Relaxed crystal structures

Mg23RuMo8O48 (R3), relaxed in HSE06:
{"group": "R3", "cell": {"a": 10.254, "c": 27.527}, "sites": [["Mg", "3a", 0, 0, 0], ["Mg", "3a", 0, 0, 0.4992], ["Mg", "9b", 0.5004, 0.0038, 0.0004], ["Mg", "9b", 0.5018, -0.0001, 0.4992], ["Mg", "3a", 0, 0, 0.1098], ["Mg", "3a", 0, 0, 0.6088], ["Mg", "9b", 0.4981, -0.0014, 0.1091], ["Mg", "9b", 0.4975, -0.0045, 0.6079], ["Ru", "3a", 0, 0, 0.2609], ["Mg", "3a", 0, 0, 0.7523], ["Mg", "9b", 0.4993, -0.0011, 0.2525], ["Mg", "9b", 0.5013, 0.0018, 0.7528], ["Mo", "3a", 0, 0, 0.3529], ["Mo", "3a", 0, 0, 0.8541], ["Mo", "9b", 0.5006, 0.0011, 0.3545], ["Mo", "9b", 0.4998, -0.0008, 0.8548], ["O", "9b", 0.0173, 0.1654, 0.3865], ["O", "9b", 0.5162, 0.1654, 0.3867], ["O", "9b", 0.0168, 0.6649, 0.3865], ["O", "9b", 0.5173, 0.6653, 0.3866], ["O", "9b", 0.0172, 0.1658, 0.8864], ["O", "9b", 0.5168, 0.1651, 0.8867], ["O", "9b", 0.0168, 0.6671, 0.8862], ["O", "9b", 0.5103, 0.6617, 0.8882], ["O", "9b", 0.023, 0.3355, 0.141], ["O", "9b", 0.5242, 0.3378, 0.1399], ["O", "9b", 0.0237, 0.8367, 0.1399], ["O", "9b", 0.5236, 0.8378, 0.1404], ["O", "9b", 0.0234, 0.3372, 0.6399], ["O", "9b", 0.5153, 0.3385, 0.6405], ["O", "9b", 0.0243, 0.8377, 0.6401], ["O", "9b", 0.523, 0.8352, 0.64]]}

Mg23OsMo8O48 (R3), relaxed in HSE06:
{"group": "R3", "cell": {"a": 10.259, "c": 27.534}, "sites": [["Mg", "3a", 0, 0, 0], ["Mg", "3a", 0, 0, 0.499], ["Mg", "9b", 0.5007, 0.0043, 0.0002], ["Mg", "9b", 0.5053, -0.0014, 0.4981], ["Mg", "3a", 0, 0, 0.1096], ["Mg", "3a", 0, 0, 0.6083], ["Mg", "9b", 0.4966, -0.0016, 0.1084], ["Mg", "9b", 0.4976, -0.0064, 0.6076], ["Os", "3a", 0, 0, 0.2619], ["Mg", "3a", 0, 0, 0.7516], ["Mg", "9b", 0.501, -0.001, 0.2517], ["Mg", "9b", 0.5024, 0.0007, 0.7522], ["Mo", "3a", 0, 0, 0.3535], ["Mo", "3a", 0, 0, 0.8536], ["Mo", "9b", 0.4999, 0.0011, 0.3538], ["Mo", "9b", 0.4988, 0, 0.8542], ["O", "9b", 0.0172, 0.1663, 0.387], ["O", "9b", 0.5156, 0.1653, 0.3861], ["O", "9b", 0.017, 0.6642, 0.386], ["O", "9b", 0.5178, 0.6657, 0.3862], ["O", "9b", 0.0178, 0.1665, 0.8856], ["O", "9b", 0.5165, 0.1654, 0.8864], ["O", "9b", 0.0193, 0.67, 0.8855], ["O", "9b", 0.4961, 0.6513, 0.8898], ["O", "9b", 0.0212, 0.333, 0.1414], ["O", "9b", 0.5258, 0.3398, 0.1392], ["O", "9b", 0.0238, 0.8367, 0.1389], ["O", "9b", 0.5238, 0.8395, 0.1405], ["O", "9b", 0.023, 0.337, 0.6392], ["O", "9b", 0.5139, 0.3402, 0.6411], ["O", "9b", 0.0246, 0.8378, 0.6397], ["O", "9b", 0.5226, 0.8339, 0.6395]]}

Mg23OsMo8O48 (R3), relaxed in HSE06:
{"group": "R3", "cell": {"a": 10.166, "c": 27.913}, "sites": [["Os", "3a", 0, 0, 0.0107], ["Mg", "3a", 0, 0, 0.5011], ["Mg", "9b", 0.5019, 0.0072, 0.0007], ["Mg", "9b", 0.4967, -0.0037, 0.5], ["Mg", "3a", 0, 0, 0.1136], ["Mg", "3a", 0, 0, 0.6124], ["Mg", "9b", 0.4959, 0.0031, 0.1082], ["Mg", "9b", 0.5038, 0.0059, 0.6066], ["Mg", "3a", 0, 0, 0.2543], ["Mg", "3a", 0, 0, 0.7485], ["Mg", "9b", 0.4981, -0.0016, 0.2519], ["Mg", "9b", 0.5094, 0.0089, 0.7555], ["Mo", "3a", 0, 0, 0.3545], ["Mo", "3a", 0, 0, 0.852], ["Mo", "9b", 0.5086, 0.022, 0.3529], ["Mo", "9b", 0.5016, -0.0013, 0.8554], ["O", "9b", 0.0194, 0.1659, 0.3875], ["O", "9b", 0.506, 0.1791, 0.391], ["O", "9b", 0.0064, 0.6551, 0.3851], ["O", "9b", 0.5217, 0.6615, 0.3853], ["O", "9b", 0.0135, 0.1651, 0.8841], ["O", "9b", 0.5193, 0.1645, 0.8875], ["O", "9b", 0.0175, 0.6695, 0.8874], ["O", "9b", 0.5153, 0.6646, 0.8878], ["O", "9b", 0.0271, 0.3373, 0.1415], ["O", "9b", 0.5229, 0.3359, 0.1382], ["O", "9b", 0.0198, 0.8337, 0.1426], ["O", "9b", 0.522, 0.8411, 0.1415], ["O", "9b", 0.0288, 0.3458, 0.6399], ["O", "9b", 0.5202, 0.3328, 0.6409], ["O", "9b", 0.0288, 0.8342, 0.6398], ["O", "9b", 0.5058, 0.8307, 0.6376]]}

Mg23OsMo8O48 (P1), relaxed in HSE06:
{"group": "P1", "cell": {"a": 9.078, "b": 9.08, "c": 10.923, "alpha": 85.92, "beta": 70.37, "gamma": 96.7}, "sites": [["Mg", "1a", 0, 0, 0], ["Mg", "1a", 0.4998, 0.2546, 0.1188], ["Mg", "1a", -0.0039, 0.4988, 0.2508], ["Mg", "1a", 0.5011, 0.7563, 0.374], ["Mg", "1a", 0.0028, -0.0011, 0.4976], ["Mg", "1a", 0.5042, 0.2502, 0.6248], ["Mg", "1a", -0.0034, 0.5002, 0.7546], ["Mg", "1a", 0.5005, 0.7509, 0.8736], ["Mg", "1a", 0.1111, 0.1667, 0.1913], ["Mg", "1a", 0.6138, 0.4147, 0.3095], ["Mg", "1a", 0.1037, 0.6676, 0.4394], ["Mg", "1a", 0.6094, 0.9142, 0.5657], ["Mg", "1a", 0.1057, 0.1569, 0.6934], ["Mg", "1a", 0.6091, 0.4158, 0.814], ["Mg", "1a", 0.1108, 0.6644, 0.94], ["Mg", "1a", 0.608, 0.9157, 0.0656], ["Os", "1a", 0.2613, 0.394, 0.4578], ["Mg", "1a", 0.7497, 0.6283, 0.5674], ["Mg", "1a", 0.2552, 0.8784, 0.6905], ["Mg", "1a", 0.7519, 0.1299, 0.8169], ["Mg", "1a", 0.2547, 0.3807, 0.9408], ["Mg", "1a", 0.7517, 0.6307, 0.0658], ["Mg", "1a", 0.251, 0.8816, 0.1932], ["Mg", "1a", 0.7548, 0.1311, 0.3154], ["Mo", "1a", 0.3529, 0.5309, 0.6181], ["Mo", "1a", 0.8545, 0.7835, 0.7444], ["Mo", "1a", 0.3545, 0.0323, 0.8706], ["Mo", "1a", 0.8546, 0.2818, 0.9951], ["Mo", "1a", 0.3545, 0.5352, 0.1199], ["Mo", "1a", 0.8554, 0.7826, 0.2442], ["Mo", "1a", 0.3556, 0.0338, 0.37], ["Mo", "1a", 0.8543, 0.2828, 0.4948], ["O", "1a", 0.4052, 0.738, 0.5878], ["O", "1a", 0.9043, 0.9903, 0.7124], ["O", "1a", 0.4039, 0.2372, 0.8397], ["O", "1a", 0.903, 0.4874, 0.9649], ["O", "1a", 0.403, 0.7406, 0.0917], ["O", "1a", 0.9048, 0.9874, 0.2139], ["O", "1a", 0.3868, 0.2399, 0.3566], ["O", "1a", 0.9037, 0.4899, 0.4609], ["O", "1a", 0.5344, 0.4877, 0.6488], ["O", "1a", 0.0345, 0.7412, 0.7725], ["O", "1a", 0.5351, 0.9898, 0.8991], ["O", "1a", 0.035, 0.2407, 0.0226], ["O", "1a", 0.5366, 0.4869, 0.1467], ["O", "1a", 0.0365, 0.7378, 0.2724], ["O", "1a", 0.5378, 0.9921, 0.397], ["O", "1a", 0.0444, 0.2598, 0.5166], ["O", "1a", 0.2203, 0.5161, 0.7932], ["O", "1a", 0.7217, 0.7672, 0.9162], ["O", "1a", 0.2221, 0.0154, 0.0423], ["O", "1a", 0.7183, 0.2646, 0.167], ["O", "1a", 0.2366, 0.5075, 0.2973], ["O", "1a", 0.7229, 0.7661, 0.4158], ["O", "1a", 0.2177, 0.0135, 0.5429], ["O", "1a", 0.7219, 0.2645, 0.6669], ["O", "1a", 0.1534, 0.5446, 0.5742], ["O", "1a", 0.6634, 0.7869, 0.6958], ["O", "1a", 0.1636, 0.0335, 0.8222], ["O", "1a", 0.665, 0.2865, 0.9432], ["O", "1a", 0.1643, 0.538, 0.0745], ["O", "1a", 0.6646, 0.7879, 0.195], ["O", "1a", 0.1633, 0.0362, 0.3197], ["O", "1a", 0.6645, 0.2893, 0.444], ["O", "1a", 0.4667, 0.5363, 0.4217], ["O", "1a", 0.9502, 0.7818, 0.5533], ["O", "1a", 0.4547, 0.0308, 0.6788], ["O", "1a", 0.9539, 0.2798, 0.8035], ["O", "1a", 0.4565, 0.5318, 0.9297], ["O", "1a", 0.9545, 0.781, 0.0528], ["O", "1a", 0.4543, 0.036, 0.1805], ["O", "1a", 0.9529, 0.2805, 0.3015], ["O", "1a", 0.3006, 0.306, 0.6195], ["O", "1a", 0.8032, 0.5676, 0.7363], ["O", "1a", 0.3044, 0.8159, 0.8612], ["O", "1a", 0.8033, 0.0663, 0.9864], ["O", "1a", 0.3028, 0.3166, 0.1091], ["O", "1a", 0.8047, 0.5674, 0.2331], ["O", "1a", 0.3012, 0.8167, 0.3632], ["O", "1a", 0.8067, 0.0685, 0.4867]]}

Mg17RuMo6O36 (P1), relaxed in HSE06:
{"group": "P1", "cell": {"a": 8.867, "b": 8.869, "c": 9.653, "alpha": 81.2, "beta": 81.18, "gamma": 120}, "sites": [["Mg", "1a", 0.0025, 0.0025, 0.9925], ["Mg", "1a", 0.3324, 0.6654, 0.0029], ["Mg", "1a", 0.6657, 0.3324, 0.0029], ["Mg", "1a", 0.1669, 0.8319, 0.5001], ["Mg", "1a", 0.4986, 0.4995, 0.5], ["Mg", "1a", 0.8345, 0.168, 0.5], ["Ru", "1a", 0.8989, 0.8987, 0.3033], ["Mg", "1a", 0.2245, 0.5575, 0.327], ["Mg", "1a", 0.5578, 0.2241, 0.3266], ["Mg", "1a", 0.0569, 0.7236, 0.8269], ["Mg", "1a", 0.3912, 0.3902, 0.8269], ["Mg", "1a", 0.7252, 0.0589, 0.8269], ["Mg", "1a", 0.7493, 0.748, 0.7572], ["Mg", "1a", 0.0794, 0.412, 0.7587], ["Mg", "1a", 0.4135, 0.0817, 0.7582], ["Mg", "1a", 0.9134, 0.5812, 0.2599], ["Mg", "1a", 0.2457, 0.2457, 0.2598], ["Mg", "1a", 0.581, 0.9127, 0.2607], ["Mo", "1a", 0.6421, 0.6428, 0.0629], ["Mo", "1a", 0.9794, 0.3157, 0.0637], ["Mo", "1a", 0.3153, 0.978, 0.0633], ["Mo", "1a", 0.8117, 0.4794, 0.5644], ["Mo", "1a", 0.1443, 0.1438, 0.5643], ["Mo", "1a", 0.4795, 0.8116, 0.5656], ["O", "1a", 0.7308, 0.8105, 0.1692], ["O", "1a", 0.0688, 0.4938, 0.1608], ["O", "1a", 0.4004, 0.1562, 0.1611], ["O", "1a", 0.9024, 0.655, 0.6624], ["O", "1a", 0.2328, 0.3208, 0.6617], ["O", "1a", 0.5678, 0.9905, 0.6615], ["O", "1a", 0.0765, 0.8637, 0.1692], ["O", "1a", 0.3994, 0.5215, 0.1604], ["O", "1a", 0.736, 0.1899, 0.1617], ["O", "1a", 0.2374, 0.6897, 0.6632], ["O", "1a", 0.569, 0.358, 0.6598], ["O", "1a", 0.9033, 0.0261, 0.6626], ["O", "1a", 0.0233, 0.1562, 0.1697], ["O", "1a", 0.3719, 0.8245, 0.1607], ["O", "1a", 0.7024, 0.4923, 0.1608], ["O", "1a", 0.2021, 0.9908, 0.6601], ["O", "1a", 0.5325, 0.6564, 0.664], ["O", "1a", 0.8678, 0.326, 0.6615], ["O", "1a", 0.7671, 0.6318, 0.4251], ["O", "1a", 0.1, 0.2928, 0.4217], ["O", "1a", 0.4351, 0.96, 0.4224], ["O", "1a", 0.9317, 0.4595, 0.9227], ["O", "1a", 0.2664, 0.1264, 0.9207], ["O", "1a", 0.6004, 0.7937, 0.9234], ["O", "1a", 0.0847, 0.9933, 0.4251], ["O", "1a", 0.4255, 0.666, 0.4227], ["O", "1a", 0.7587, 0.3342, 0.4214], ["O", "1a", 0.2574, 0.832, 0.9237], ["O", "1a", 0.5924, 0.4979, 0.9219], ["O", "1a", 0.9258, 0.166, 0.9214], ["O", "1a", 0.7228, 0.9487, 0.4261], ["O", "1a", 0.0525, 0.6188, 0.4217], ["O", "1a", 0.3848, 0.2838, 0.4213], ["O", "1a", 0.8869, 0.7866, 0.9204], ["O", "1a", 0.2186, 0.4498, 0.9243], ["O", "1a", 0.554, 0.1204, 0.922]]}

Mg23RuMo8O48 (R3), relaxed in HSE06:
{"group": "R3", "cell": {"a": 10.19, "c": 27.81}, "sites": [["Ru", "3a", 0, 0, 0.0103], ["Mg", "3a", 0, 0, 0.501], ["Mg", "9b", 0.5015, 0.0053, 0.0005], ["Mg", "9b", 0.4977, -0.0027, 0.4999], ["Mg", "3a", 0, 0, 0.1124], ["Mg", "3a", 0, 0, 0.6119], ["Mg", "9b", 0.4975, 0.0019, 0.1087], ["Mg", "9b", 0.5025, 0.0039, 0.6075], ["Mg", "3a", 0, 0, 0.2541], ["Mg", "3a", 0, 0, 0.75], ["Mg", "9b", 0.4984, -0.0014, 0.2523], ["Mg", "9b", 0.5075, 0.0075, 0.7551], ["Mo", "3a", 0, 0, 0.3547], ["Mo", "3a", 0, 0, 0.8531], ["Mo", "9b", 0.5064, 0.0164, 0.3536], ["Mo", "9b", 0.5009, -0.0011, 0.8554], ["O", "9b", 0.0197, 0.1662, 0.3875], ["O", "9b", 0.5054, 0.1727, 0.3902], ["O", "9b", 0.0095, 0.6577, 0.3859], ["O", "9b", 0.5189, 0.6614, 0.3853], ["O", "9b", 0.0146, 0.1653, 0.8849], ["O", "9b", 0.5186, 0.1646, 0.8874], ["O", "9b", 0.0173, 0.6683, 0.8873], ["O", "9b", 0.5158, 0.665, 0.8877], ["O", "9b", 0.026, 0.3374, 0.1414], ["O", "9b", 0.5233, 0.3363, 0.1389], ["O", "9b", 0.021, 0.8347, 0.142], ["O", "9b", 0.5223, 0.8397, 0.1413], ["O", "9b", 0.027, 0.3432, 0.64], ["O", "9b", 0.5212, 0.3341, 0.6409], ["O", "9b", 0.0274, 0.8351, 0.64], ["O", "9b", 0.5132, 0.8338, 0.6387]]}

Mg23RuMo8O48 (P1), relaxed in HSE06:
{"group": "P1", "cell": {"a": 10.978, "b": 10.94, "c": 11.007, "alpha": 55.38, "beta": 55.47, "gamma": 55.25}, "sites": [["Ru", "1a", 0.0145, 0.0184, -0.0018], ["Mg", "1a", 0.5043, -0.0031, 0.0013], ["Mg", "1a", 0.0002, 0.5013, -0.0015], ["Mg", "1a", -0.0013, -0.0017, 0.5019], ["Mg", "1a", 0.5047, 0.5052, -0.0087], ["Mg", "1a", 0.4959, -0.0019, 0.5047], ["Mg", "1a", 0.0011, 0.4956, 0.5093], ["Mg", "1a", 0.5009, 0.4997, 0.5015], ["Mg", "1a", 0.1177, 0.1113, 0.1094], ["Mg", "1a", 0.6049, 0.1079, 0.1129], ["Mg", "1a", 0.1057, 0.6116, 0.111], ["Mg", "1a", 0.1098, 0.1094, 0.5996], ["Mg", "1a", 0.6053, 0.6119, 0.108], ["Mg", "1a", 0.6131, 0.1069, 0.6093], ["Mg", "1a", 0.1056, 0.6049, 0.6147], ["Mg", "1a", 0.61, 0.609, 0.6139], ["Mg", "1a", 0.2528, 0.2564, 0.2533], ["Mg", "1a", 0.7525, 0.2544, 0.2545], ["Mg", "1a", 0.2519, 0.7496, 0.2628], ["Mg", "1a", 0.2662, 0.2566, 0.7449], ["Mg", "1a", 0.751, 0.7566, 0.2494], ["Mg", "1a", 0.7518, 0.2541, 0.7514], ["Mg", "1a", 0.2545, 0.7509, 0.7516], ["Mg", "1a", 0.7498, 0.7414, 0.7605], ["Mo", "1a", 0.3565, 0.3562, 0.3521], ["Mo", "1a", 0.8552, 0.357, 0.3524], ["Mo", "1a", 0.3545, 0.8552, 0.3562], ["Mo", "1a", 0.3564, 0.3542, 0.8583], ["Mo", "1a", 0.851, 0.8528, 0.3587], ["Mo", "1a", 0.8687, 0.3296, 0.8615], ["Mo", "1a", 0.3348, 0.8628, 0.8629], ["Mo", "1a", 0.8535, 0.8541, 0.8526], ["O", "1a", 0.407, 0.5359, 0.221], ["O", "1a", 0.904, 0.539, 0.2196], ["O", "1a", 0.4028, 0.037, 0.2233], ["O", "1a", 0.4084, 0.5337, 0.7219], ["O", "1a", 0.8947, 0.0428, 0.2163], ["O", "1a", 0.9072, 0.527, 0.7231], ["O", "1a", 0.3966, 0.0351, 0.7263], ["O", "1a", 0.8997, 0.0366, 0.7187], ["O", "1a", 0.5349, 0.2198, 0.4058], ["O", "1a", 0.0363, 0.2228, 0.402], ["O", "1a", 0.5352, 0.7216, 0.4052], ["O", "1a", 0.5386, 0.22, 0.9055], ["O", "1a", 0.0329, 0.7247, 0.4041], ["O", "1a", 0.0636, 0.2206, 0.8937], ["O", "1a", 0.5267, 0.7238, 0.9065], ["O", "1a", 0.0349, 0.7207, 0.9014], ["O", "1a", 0.2245, 0.4058, 0.533], ["O", "1a", 0.7239, 0.4043, 0.5329], ["O", "1a", 0.2193, 0.9041, 0.5373], ["O", "1a", 0.2226, 0.4051, 0.0369], ["O", "1a", 0.7209, 0.9047, 0.5351], ["O", "1a", 0.7314, 0.3901, 0.0341], ["O", "1a", 0.2154, 0.9002, 0.0558], ["O", "1a", 0.7198, 0.9009, 0.0355], ["O", "1a", 0.1618, 0.457, 0.306], ["O", "1a", 0.6644, 0.4559, 0.3021], ["O", "1a", 0.1627, 0.9554, 0.3069], ["O", "1a", 0.1694, 0.4544, 0.8037], ["O", "1a", 0.6611, 0.9517, 0.3063], ["O", "1a", 0.6692, 0.4472, 0.8034], ["O", "1a", 0.1557, 0.9607, 0.7974], ["O", "1a", 0.6623, 0.951, 0.805], ["O", "1a", 0.4543, 0.3078, 0.1615], ["O", "1a", 0.9562, 0.3043, 0.1633], ["O", "1a", 0.4524, 0.8036, 0.1683], ["O", "1a", 0.4602, 0.3014, 0.6639], ["O", "1a", 0.9582, 0.8148, 0.1534], ["O", "1a", 0.9576, 0.2946, 0.6676], ["O", "1a", 0.4502, 0.803, 0.6674], ["O", "1a", 0.9513, 0.8017, 0.6651], ["O", "1a", 0.3042, 0.1648, 0.4515], ["O", "1a", 0.8051, 0.1639, 0.4518], ["O", "1a", 0.3017, 0.6632, 0.4587], ["O", "1a", 0.3107, 0.1631, 0.9547], ["O", "1a", 0.8096, 0.6639, 0.4466], ["O", "1a", 0.8071, 0.1475, 0.9581], ["O", "1a", 0.2965, 0.669, 0.9555], ["O", "1a", 0.8024, 0.6605, 0.955]]}

Mg23OsMo8O48 (P1), relaxed in HSE06:
{"group": "P1", "cell": {"a": 10.991, "b": 10.952, "c": 11.032, "alpha": 55.25, "beta": 55.37, "gamma": 55.01}, "sites": [["Os", "1a", 0.0178, 0.018, -0.0033], ["Mg", "1a", 0.506, -0.004, 0.002], ["Mg", "1a", 0.0006, 0.5014, -0.0015], ["Mg", "1a", -0.0015, -0.0016, 0.5026], ["Mg", "1a", 0.5065, 0.5076, -0.011], ["Mg", "1a", 0.4935, -0.0017, 0.5067], ["Mg", "1a", 0.003, 0.4938, 0.5113], ["Mg", "1a", 0.5009, 0.4999, 0.5017], ["Mg", "1a", 0.1212, 0.1123, 0.109], ["Mg", "1a", 0.6046, 0.1081, 0.113], ["Mg", "1a", 0.1055, 0.6115, 0.111], ["Mg", "1a", 0.11, 0.1103, 0.5961], ["Mg", "1a", 0.6033, 0.614, 0.1065], ["Mg", "1a", 0.6143, 0.1067, 0.6092], ["Mg", "1a", 0.1046, 0.6036, 0.6165], ["Mg", "1a", 0.6086, 0.6082, 0.6159], ["Mg", "1a", 0.2527, 0.2574, 0.2534], ["Mg", "1a", 0.7538, 0.2536, 0.2536], ["Mg", "1a", 0.2514, 0.7499, 0.2646], ["Mg", "1a", 0.2687, 0.2571, 0.7436], ["Mg", "1a", 0.7503, 0.7571, 0.2482], ["Mg", "1a", 0.752, 0.2536, 0.7513], ["Mg", "1a", 0.254, 0.7513, 0.7513], ["Mg", "1a", 0.7473, 0.7376, 0.7649], ["Mo", "1a", 0.3575, 0.3566, 0.3511], ["Mo", "1a", 0.8544, 0.3579, 0.3516], ["Mo", "1a", 0.3545, 0.8555, 0.3565], ["Mo", "1a", 0.3571, 0.3542, 0.8589], ["Mo", "1a", 0.848, 0.8506, 0.3634], ["Mo", "1a", 0.8726, 0.3247, 0.8617], ["Mo", "1a", 0.3285, 0.8657, 0.8645], ["Mo", "1a", 0.8534, 0.8537, 0.8516], ["O", "1a", 0.4066, 0.5362, 0.2228], ["O", "1a", 0.9039, 0.5396, 0.2193], ["O", "1a", 0.4029, 0.0373, 0.2242], ["O", "1a", 0.4093, 0.5335, 0.7221], ["O", "1a", 0.8946, 0.0413, 0.2134], ["O", "1a", 0.9104, 0.5259, 0.7223], ["O", "1a", 0.3945, 0.035, 0.7271], ["O", "1a", 0.8985, 0.0369, 0.7181], ["O", "1a", 0.5356, 0.2188, 0.4058], ["O", "1a", 0.0363, 0.2233, 0.4013], ["O", "1a", 0.5355, 0.7213, 0.4061], ["O", "1a", 0.5397, 0.2198, 0.9062], ["O", "1a", 0.0324, 0.7256, 0.4035], ["O", "1a", 0.0698, 0.2176, 0.8944], ["O", "1a", 0.5253, 0.7226, 0.9112], ["O", "1a", 0.035, 0.7204, 0.9012], ["O", "1a", 0.2258, 0.4053, 0.5326], ["O", "1a", 0.7242, 0.4041, 0.5325], ["O", "1a", 0.2187, 0.9044, 0.5377], ["O", "1a", 0.2231, 0.4054, 0.0372], ["O", "1a", 0.7202, 0.9054, 0.5363], ["O", "1a", 0.734, 0.3856, 0.0338], ["O", "1a", 0.2099, 0.9026, 0.0618], ["O", "1a", 0.7198, 0.9002, 0.0354], ["O", "1a", 0.1615, 0.4579, 0.3062], ["O", "1a", 0.6645, 0.4567, 0.3013], ["O", "1a", 0.1623, 0.9564, 0.3079], ["O", "1a", 0.1707, 0.4543, 0.8042], ["O", "1a", 0.661, 0.9506, 0.3074], ["O", "1a", 0.6706, 0.4446, 0.8039], ["O", "1a", 0.1495, 0.9636, 0.7966], ["O", "1a", 0.6617, 0.9508, 0.8055], ["O", "1a", 0.4549, 0.3091, 0.1608], ["O", "1a", 0.9568, 0.3043, 0.1631], ["O", "1a", 0.452, 0.804, 0.17], ["O", "1a", 0.4618, 0.3011, 0.6639], ["O", "1a", 0.9604, 0.8177, 0.1494], ["O", "1a", 0.9583, 0.2933, 0.6678], ["O", "1a", 0.4488, 0.8033, 0.6682], ["O", "1a", 0.951, 0.8015, 0.6654], ["O", "1a", 0.3041, 0.1653, 0.4506], ["O", "1a", 0.8056, 0.1638, 0.4507], ["O", "1a", 0.3009, 0.6635, 0.46], ["O", "1a", 0.3134, 0.1629, 0.9547], ["O", "1a", 0.8115, 0.6634, 0.445], ["O", "1a", 0.8117, 0.1387, 0.9602], ["O", "1a", 0.2949, 0.6708, 0.9556], ["O", "1a", 0.8024, 0.6598, 0.9556]]}
